Relaxed surfaces of Y3Zr2N4 (C2/m)

Miller indices refer to the conventional cell with roughly a = 11.2 Å, b = 3.4 Å, c = 8.3 Å, beta = 119.5°. A slab's termination, or an adsorbate's site, needn't be the most stable one. Unless it was free, the lattice is the bulk crystal's, which may come from another functional.

A (101) slab (20 N, 15 Y and 10 Zr atoms), relaxed in r2SCAN:
45
Lattice="3.4145 0 0 0 17.4011 0 0 0 24.7485" pbc="T T F"
N 0 7.117 7.731
N 0 13.736 7.65
Y 1.707 1.787 7.756
Zr 1.707 12.442 7.821
Y 1.707 15.816 7.768
N 0 17.389 7.756
N 0 3.507 7.873
Y 1.707 5.246 7.935
Zr 1.707 8.463 7.86
N 1.707 12.234 9.883
N 1.707 8.734 9.975
Y 0 10.469 10.048
N 1.707 1.831 10.06
Zr 0 3.326 10.072
Zr 0 7.167 10.093
Y 0 13.994 10.092
N 1.707 15.689 10.094
Y 0 0.061 10.192
N 0 3.491 12.325
Y 1.707 5.263 12.287
N 0 7.014 12.309
Zr 1.707 2.01 12.36
Y 1.707 8.755 12.374
N 0 10.495 12.439
N 0 14.018 12.423
Zr 1.707 15.5 12.389
Y 1.707 12.247 12.462
Y 0 0.047 14.556
N 1.707 1.82 14.654
Y 0 3.516 14.657
Y 0 7.041 14.701
Zr 0 10.343 14.656
Zr 0 14.183 14.676
N 1.707 15.678 14.688
N 1.707 8.776 14.773
N 1.707 5.275 14.866
Y 1.707 12.263 16.814
Zr 1.707 5.068 16.927
Zr 1.707 9.047 16.888
N 0 14.002 16.875
N 0 0.12 16.993
Y 1.707 1.693 16.98
N 0 10.392 17.017
Y 1.707 15.722 16.993
N 0 3.773 17.098

A (201) slab (16 N, 12 Y and 8 Zr atoms), relaxed in r2SCAN:
36
Lattice="3.4145 0 0 1.7073 12.4102 0 0 0 27.5898" pbc="T T F"
Zr 1.707 9.497 7.792
N 3.415 8.207 7.92
Y 1.707 6.445 8.504
N 3.415 4.778 8.767
Y 1.707 3.061 8.932
N 3.415 1.401 9.305
Y 3.415 12.185 9.46
N 1.707 10.279 9.755
Zr 3.415 8.797 10.225
Zr 3.415 5.005 10.946
N 1.707 3.562 11.212
Y 3.415 1.81 11.624
N 1.707 0.078 11.904
Y 1.707 10.774 12.123
N 3.415 9.045 12.402
Y 1.707 7.347 12.771
N 3.415 5.564 13.135
Zr 1.707 4.159 13.467
Zr 1.707 0.281 14.123
N 1.707 11.286 14.455
Y 3.415 9.502 14.819
N 1.707 7.804 15.188
Y 3.415 6.076 15.467
N 1.707 4.361 15.686
Y 3.415 2.629 15.965
N 1.707 0.878 16.377
Zr 1.707 11.845 16.644
Zr 1.707 8.052 17.365
N 3.415 6.571 17.835
Y 1.707 4.664 18.129
N 3.415 3.038 18.284
Y 1.707 1.378 18.658
N 1.707 12.072 18.823
Y 3.415 10.404 19.085
N 1.707 8.642 19.669
Zr 3.415 7.353 19.798

A (001) slab (8 N, 6 Y and 4 Zr atoms), relaxed in r2SCAN:
18
Lattice="3.4145 0 0 -1.7073 5.7023 0 0 0 27.8486" pbc="T T F"
Zr 0 5.222 7.753
N 0 0.786 8.174
Y 1.707 2.501 8.887
N 0 4.14 9.526
Y 0 0.001 10.438
N 1.707 1.569 11.117
Y 0 3.123 11.847
N 1.707 4.773 12.596
Zr 1.707 0.456 13.137
Zr 1.707 4.037 14.712
N 0 5.422 15.253
Y 0 1.37 16.002
N 1.707 2.924 16.731
Y 0 4.492 17.41
N 0 0.353 18.323
Y 1.707 1.991 18.962
N 0 3.707 19.675
Zr 1.707 4.973 20.096
